Relaxed point defects in GeS2 (P42/nmc)

Each is one defect in a periodic cell, named by the atoms that it adds and removes. Nearby atoms may have rearranged, and its site needn't be the most stable one. Unless it was free, the lattice is the bulk crystal's, which may come from another functional.

One S vacancy (Ge16S31, charge -2), relaxed in r2SCAN+rVV10:
47
Lattice="6.9521 6.9521 0 -6.9521 6.9521 0 0 0 11.0056" pbc="T T T"
Ge 0.005 6.942 0.057
Ge -0.003 10.449 0.058
Ge -0.002 0.216 0.231
Ge -0.021 3.27 0.254
S 3.678 8.689 1.331
S -3.477 5.208 1.352
S 3.474 5.221 1.355
S -3.681 8.688 1.352
S -0.005 8.696 1.433
S 0.004 5.33 1.495
S 0.002 12.069 1.488
S -1.719 3.468 4.075
S 1.75 3.468 4.066
S -5.202 6.967 4.066
S -1.714 6.961 4.074
S 1.759 6.968 4.074
S 5.232 6.964 4.074
S -1.715 10.423 4.072
S 1.76 10.417 4.076
Ge 1.727 1.741 5.497
Ge -5.214 5.215 5.47
Ge -1.733 5.217 5.477
Ge 1.74 5.219 5.471
Ge -1.753 8.692 5.496
Ge 1.737 8.691 5.504
Ge 5.203 8.692 5.505
Ge -1.733 12.167 5.475
S -0.01 1.74 6.914
S -3.476 5.217 6.885
S 0.005 5.212 6.892
S 3.478 5.216 6.886
S -3.492 8.693 6.913
S -0.013 8.693 6.91
S 3.466 8.693 6.923
S 0.004 12.173 6.892
S 5.269 6.864 9.547
S -1.687 3.566 9.552
S 1.678 3.556 9.582
S -5.256 6.864 9.565
S -1.717 6.992 9.613
S 1.725 6.988 9.603
S -1.728 10.391 9.616
S 1.717 10.391 9.604
Ge -3.412 3.49 10.906
Ge 3.403 3.489 10.928
Ge -3.539 6.939 10.923
Ge 3.547 6.937 10.905

One Ge vacancy (Ge15S32, charge -4), relaxed in r2SCAN+rVV10:
47
Lattice="6.9521 6.9521 0 -6.9521 6.9521 0 0 0 11.0056" pbc="T T T"
Ge -3.474 3.474 0.006
Ge -3.474 10.426 0.006
Ge 0.001 3.357 0.233
Ge 0.001 10.544 0.233
S -3.48 5.258 1.341
S 3.456 5.266 1.326
S -3.48 8.642 1.34
S 3.457 8.634 1.326
S -0.019 5.284 1.419
S -0.018 8.618 1.42
S -0.025 1.83 1.673
S -0.026 12.073 1.672
S 5.261 6.952 4.028
S -1.647 3.489 4.056
S 1.775 3.476 4.077
S -5.202 6.951 4.076
S -1.728 6.952 4.117
S 1.754 6.952 4.088
S -1.647 10.415 4.055
S 1.776 10.427 4.078
Ge -1.731 1.735 5.452
Ge 1.735 1.736 5.497
Ge -5.216 5.215 5.498
Ge -1.759 5.196 5.515
Ge 1.749 5.205 5.499
Ge -1.76 8.708 5.514
Ge 1.749 8.699 5.5
Ge -1.731 12.169 5.452
S -0.017 1.719 6.898
S -3.5 5.237 6.942
S 0.004 5.213 6.918
S 3.495 5.23 6.899
S -3.5 8.667 6.94
S 0.004 8.691 6.917
S 3.495 8.674 6.899
S -0.017 12.185 6.898
S 5.171 6.95 9.392
S -5.259 6.95 9.464
S 1.682 6.951 9.544
S -1.747 6.95 9.557
S -1.673 3.474 9.689
S 1.687 3.48 9.686
S -1.672 10.427 9.689
S 1.687 10.421 9.686
Ge -3.653 6.95 10.81
Ge 3.598 6.95 10.779
Ge -0.024 6.951 10.964

One Ge vacancy (Ge15S32, charge -3, atomic moments summing to 0.7 μB), relaxed in r2SCAN+rVV10:
47
Lattice="6.9521 6.9521 0 -6.9521 6.9521 0 0 0 11.0056" pbc="T T T"
Ge 3.463 3.474 0.013
Ge 3.463 10.428 0.014
Ge -0.02 3.34 0.224
Ge -0.02 10.562 0.222
S -3.464 5.236 1.378
S 3.419 5.247 1.356
S -0.025 5.276 1.385
S -0.024 8.627 1.386
S -3.464 8.665 1.377
S 3.419 8.654 1.356
S -0.037 1.816 1.659
S -0.037 12.086 1.658
S -1.653 3.502 4.049
S -5.192 6.951 4.037
S 5.264 6.951 4.005
S -1.653 10.401 4.049
S 1.774 3.492 4.063
S -1.713 6.952 4.106
S 1.759 6.952 4.09
S 1.774 10.411 4.063
Ge -1.725 1.735 5.428
Ge -1.724 12.168 5.429
Ge -5.209 5.216 5.458
Ge -1.744 5.203 5.507
Ge 1.752 5.207 5.498
Ge -5.209 8.687 5.457
Ge -1.744 8.7 5.508
Ge 1.752 8.696 5.499
S -0.002 1.723 6.864
S -3.5 5.227 6.909
S 0.01 5.209 6.919
S 3.511 5.22 6.883
S -3.5 8.676 6.908
S 0.009 8.694 6.92
S 3.511 8.683 6.883
S -0.002 12.18 6.864
S 1.722 6.951 9.546
S 5.248 6.95 9.549
S -5.308 6.951 9.622
S -1.769 6.951 9.557
S -1.706 3.422 9.667
S 1.68 3.41 9.669
S -1.705 10.479 9.666
S 1.681 10.491 9.668
Ge -3.613 6.95 10.9
Ge -0.02 6.951 10.942
Ge 3.583 6.951 10.862

One interstitial S atom (Ge16S33, charge -2), loosely relaxed in r2SCAN+rVV10:
49
Lattice="6.9521 6.9521 0 -6.9521 6.9521 0 0 0 11.0056" pbc="T T T"
Ge -6.695 7.116 0.125
Ge 3.357 3.367 0.308
S -3.46 5.048 1.227
S -4.755 8.028 1.174
S -0.058 5.277 1.3
S 3.121 8.705 1.255
S 0.036 8.751 1.293
S -0.566 2.005 1.41
S 0.047 12.142 1.352
S 3.506 5.445 1.547
S -1.967 8.657 1.676
S -1.766 3.532 4.136
S 1.718 3.478 4.076
S -5.232 6.92 4.136
S -1.76 6.957 4.063
S 1.72 6.966 4.104
S 5.182 7.012 4.088
S 1.726 10.447 4.139
S -1.745 10.513 4.052
Ge -1.788 8.737 5.414
Ge 1.691 1.745 5.501
Ge -1.765 1.778 5.515
Ge 1.727 5.213 5.509
Ge 5.201 5.263 5.501
Ge 1.696 8.694 5.524
Ge -1.743 5.265 5.558
Ge 1.707 12.174 5.583
S -0.033 1.774 6.928
S 3.459 5.223 6.915
S -3.494 8.72 6.872
S -0.089 8.714 6.878
S 3.434 8.69 6.93
S -3.498 5.23 6.969
S 0.014 5.201 6.954
S -0.058 12.212 6.956
S -5.272 6.717 9.333
S -1.852 3.505 9.416
S 1.626 10.336 9.399
S 1.574 3.466 9.523
S 1.847 6.878 9.487
S -1.72 7.047 9.536
S -1.889 10.507 9.587
S 5.351 7.005 9.674
Ge -3.57 6.769 10.817
Ge 0.091 6.911 10.842
Ge 3.371 10.346 10.802
Ge -0.091 10.606 10.787
Ge -0.129 3.526 10.874
Ge 3.562 6.915 10.986

One interstitial S atom (Ge16S33, charge -1, atomic moments summing to 0.7 μB), loosely relaxed in r2SCAN+rVV10:
49
Lattice="6.9521 6.9521 0 -6.9521 6.9521 0 0 0 11.0056" pbc="T T T"
Ge 0.194 0.242 0.114
Ge -3.488 10.225 0.126
S -4.666 8.068 1.23
S -3.482 4.988 1.276
S -0.078 5.373 1.294
S 3.144 8.573 1.277
S 0.015 8.853 1.265
S -0.533 2.053 1.407
S 3.428 5.195 1.419
S 0.01 12.258 1.371
S -1.996 8.724 1.628
S -1.773 3.526 4.126
S 1.714 3.466 4.084
S -5.227 6.912 4.139
S -1.761 6.96 4.098
S 1.72 6.951 4.097
S 5.193 6.997 4.095
S 1.719 10.432 4.131
S -1.749 10.505 4.097
Ge 1.691 1.733 5.507
Ge -1.771 1.772 5.511
Ge 1.723 5.205 5.506
Ge 5.201 5.261 5.526
Ge -1.786 8.731 5.465
Ge 1.699 8.682 5.519
Ge -1.755 5.252 5.554
Ge 1.705 12.158 5.573
S -0.042 1.762 6.923
S 0 5.209 6.943
S 3.447 5.226 6.923
S -3.51 8.715 6.897
S -0.066 8.704 6.9
S 3.437 8.685 6.927
S -3.501 5.221 6.967
S -0.046 12.205 6.964
S -1.805 3.516 9.439
S -5.321 6.767 9.386
S 1.701 10.363 9.43
S 1.784 6.892 9.451
S -1.801 7.072 9.545
S -1.798 10.534 9.523
S 1.649 3.464 9.563
S 5.301 7.007 9.66
Ge 0.036 6.991 10.813
Ge -0.025 10.706 10.789
Ge -0.094 3.601 10.899
Ge -3.604 6.716 10.864
Ge 3.501 6.816 10.939
Ge 3.434 10.271 10.852

One interstitial Ge atom (Ge17S32, charge +4), loosely relaxed in r2SCAN+rVV10:
49
Lattice="6.9521 6.9521 0 -6.9521 6.9521 0 0 0 11.0056" pbc="T T T"
Ge 1.73 1.74 0.046
Ge -0.301 3.768 0.017
Ge 6.654 6.666 0.013
Ge 3.417 7.003 0.016
Ge 3.412 10.386 0.016
S -0.103 1.74 1.325
S -3.382 8.692 1.306
S -0.081 8.693 1.434
S -3.516 5.125 1.504
S -0.086 5.332 1.512
S 3.44 5.313 1.506
S 3.492 8.695 1.455
S -0.084 12.054 1.507
S -1.719 3.468 4.09
S 1.757 3.462 4.06
S -5.194 6.964 4.062
S -1.72 6.957 4.087
S 1.756 6.951 4.065
S 5.235 6.962 4.087
S -1.72 10.426 4.083
S 1.756 10.428 4.068
Ge -1.717 1.738 5.51
Ge -5.203 5.22 5.469
Ge -1.725 5.212 5.492
Ge 1.75 5.207 5.465
Ge -5.201 8.689 5.488
Ge -1.724 8.693 5.503
Ge 1.76 8.688 5.484
Ge -1.727 12.171 5.489
S 0.027 1.739 6.923
S -3.476 5.217 6.898
S 0.02 5.21 6.898
S 3.475 5.211 6.896
S -3.472 8.691 6.915
S 0.019 8.691 6.909
S 3.486 8.689 6.914
S 0.016 12.173 6.899
S -1.849 3.503 9.52
S -1.623 6.935 9.491
S 5.106 6.939 9.518
S -1.628 10.457 9.493
S 1.743 6.893 9.567
S 1.741 10.487 9.564
S 1.736 3.533 9.724
S -5.213 6.903 9.72
Ge -3.173 6.665 11
Ge 0.054 7.002 11.004
Ge 0.052 10.382 11.002
Ge -3.177 10.722 11.003

One interstitial Ge atom (Ge17S32, charge +2), relaxed in r2SCAN+rVV10:
49
Lattice="6.9521 6.9521 0 -6.9521 6.9521 0 0 0 11.0056" pbc="T T T"
S -0.158 1.707 1.26
S -3.461 5.253 1.301
S -3.46 8.632 1.306
S -0.153 12.183 1.259
S -0.059 5.214 1.393
S 3.423 5.204 1.4
S -0.062 8.682 1.392
S 3.421 8.686 1.395
Ge -5.348 6.964 2.193
S 1.836 6.958 4.019
S 1.747 3.43 4.143
S -1.718 3.491 4.103
S -1.635 6.954 4.144
S 5.407 6.952 4.089
S -1.72 10.414 4.1
S 1.748 10.489 4.14
S -4.888 6.966 4.524
Ge -1.711 1.747 5.496
Ge -1.697 5.206 5.546
Ge 1.766 5.254 5.465
Ge -1.697 8.702 5.547
Ge 1.766 8.665 5.462
Ge -1.712 12.158 5.495
Ge 1.765 1.906 5.76
Ge 1.763 12.018 5.752
S 0.064 5.226 6.918
S 3.488 5.25 6.88
S 0.066 8.687 6.917
S 3.487 8.662 6.879
S -0.051 1.755 7.016
S -3.388 5.158 7.05
S -0.05 12.157 7.013
S -3.384 8.755 7.056
S -1.804 3.49 9.534
S 1.688 3.475 9.539
S -5.224 6.948 9.456
S -1.653 6.946 9.469
S 5.079 6.945 9.452
S -1.807 10.399 9.534
S 1.687 10.416 9.534
S 1.72 6.946 9.563
Ge -3.416 6.941 10.785
Ge 6.842 6.941 10.755
Ge -0.06 3.55 10.923
Ge 3.412 3.523 10.944
Ge -0.06 10.346 10.921
Ge 3.411 10.368 10.94
Ge 0.005 6.948 10.985
Ge 3.423 6.944 10.988

One interstitial Ge atom (Ge17S32, charge +3, atomic moments summing to 0.7 μB), loosely relaxed in r2SCAN+rVV10:
49
Lattice="6.9521 6.9521 0 -6.9521 6.9521 0 0 0 11.0056" pbc="T T T"
Ge 1.714 1.741 0.04
Ge -0.294 3.777 0.042
Ge 3.415 7.009 0.008
Ge 3.413 10.377 0.008
Ge -0.292 13.608 0.039
S -0.136 1.739 1.319
S -3.375 8.692 1.304
S -0.067 8.693 1.426
S 3.469 8.693 1.447
S -3.508 5.109 1.492
S 3.446 5.325 1.493
S -0.085 5.378 1.508
S -0.083 12.007 1.504
S -1.712 3.471 4.088
S 1.76 3.465 4.061
S -5.191 6.964 4.062
S -1.718 6.961 4.09
S 1.764 6.954 4.071
S 5.24 6.961 4.087
S -1.717 10.425 4.088
S 1.764 10.428 4.072
Ge -1.711 1.739 5.509
Ge -5.202 5.223 5.472
Ge -1.726 5.214 5.493
Ge 1.752 5.207 5.471
Ge -5.2 8.69 5.489
Ge -1.729 8.693 5.509
Ge 1.761 8.69 5.491
Ge -1.727 12.17 5.493
S 0.029 1.74 6.92
S -3.475 5.218 6.896
S 0.019 5.21 6.894
S 3.477 5.213 6.897
S -3.474 8.691 6.915
S 0.017 8.691 6.907
S 3.493 8.691 6.909
S 0.017 12.173 6.896
S -1.849 3.517 9.528
S -1.623 6.931 9.491
S 5.105 6.919 9.528
S -1.626 10.457 9.491
S 1.743 6.926 9.558
S 1.742 10.457 9.558
S 1.732 3.578 9.736
S -5.217 6.857 9.733
Ge -3.186 6.672 11
Ge 0.053 7.015 10.994
Ge 0.051 10.369 10.992
Ge -3.189 10.713 11.001

One interstitial Ge atom (Ge17S32, charge +1, atomic moments summing to 0.6 μB), relaxed in r2SCAN+rVV10:
49
Lattice="6.9521 6.9521 0 -6.9521 6.9521 0 0 0 11.0056" pbc="T T T"
S -0.115 1.703 1.267
S -3.529 5.268 1.332
S -3.532 8.616 1.339
S -0.114 12.184 1.262
S -0.07 5.207 1.363
S 3.448 5.225 1.364
S -0.072 8.689 1.361
S 3.447 8.672 1.361
Ge -5.364 6.95 2.228
S 1.823 6.959 4.017
S -1.719 3.487 4.106
S -1.653 6.953 4.146
S 5.406 6.953 4.098
S -1.72 10.419 4.105
S 1.749 3.42 4.158
S 1.749 10.498 4.155
S -4.898 6.962 4.578
Ge -1.711 1.744 5.504
Ge -1.709 5.205 5.548
Ge 1.761 5.254 5.463
Ge -1.709 8.703 5.549
Ge 1.76 8.664 5.462
Ge -1.711 12.162 5.504
Ge 1.76 1.898 5.784
Ge 1.762 12.021 5.78
S 0.058 5.228 6.914
S 3.481 5.254 6.88
S 0.058 8.684 6.914
S 3.48 8.658 6.88
S -0.062 1.766 7.035
S -0.06 12.145 7.032
S -3.381 5.145 7.071
S -3.381 8.768 7.073
S -1.768 3.493 9.471
S 1.73 3.508 9.509
S -5.239 6.948 9.464
S -1.7 6.948 9.499
S 5.088 6.947 9.454
S -1.771 10.401 9.469
S 1.73 10.387 9.504
S 1.699 6.947 9.552
Ge -3.456 6.945 10.842
Ge 6.841 6.944 10.78
Ge -0.038 3.534 10.882
Ge 3.464 3.512 10.929
Ge -0.039 10.358 10.876
Ge 3.464 10.381 10.923
Ge -0.013 6.947 10.982
Ge 3.414 6.947 10.972

Ge in place of one S atom (Ge17S31, charge -2), relaxed in r2SCAN+rVV10:
48
Lattice="6.9521 6.9521 0 -6.9521 6.9521 0 0 0 11.0056" pbc="T T T"
Ge -0.012 0.076 0.269
Ge -0.015 3.409 0.269
S 0.02 8.693 1.331
S 3.529 8.694 1.332
S -3.5 5.214 1.37
S 3.454 5.222 1.37
S -0.025 5.366 1.42
S -3.467 8.693 1.377
S -0.025 12.022 1.418
Ge 0.02 1.743 2.184
S -1.673 3.435 3.875
S 5.279 7.002 3.877
S 1.74 3.509 4.034
S -5.21 6.923 4.038
S -1.736 6.993 4.104
S 1.763 6.959 4.119
S -1.737 10.399 4.107
S 1.762 10.426 4.118
Ge -1.729 1.743 5.292
Ge 1.729 1.741 5.393
Ge -1.76 5.186 5.465
Ge 5.191 5.253 5.469
Ge -1.751 8.694 5.506
Ge 1.732 8.693 5.499
Ge 1.733 5.215 5.554
Ge 1.733 12.168 5.555
S -0.035 1.741 6.769
S 3.554 8.694 6.804
S -0.026 5.23 6.937
S -3.539 8.694 6.869
S -0.004 8.694 6.927
S -0.024 12.158 6.939
S -3.488 5.245 6.963
S 3.462 5.19 6.966
S -1.748 6.966 9.548
S 1.752 6.953 9.527
S -1.751 10.424 9.549
S 1.75 10.436 9.527
S -1.659 3.503 9.653
S 1.665 3.504 9.671
S -5.284 6.933 9.67
S 5.295 6.935 9.654
Ge -3.459 3.49 10.936
Ge 3.495 6.946 10.935
Ge 0.008 6.968 10.943
Ge 0.006 10.419 10.944
Ge 3.459 3.482 10.963
Ge -3.49 6.952 10.962
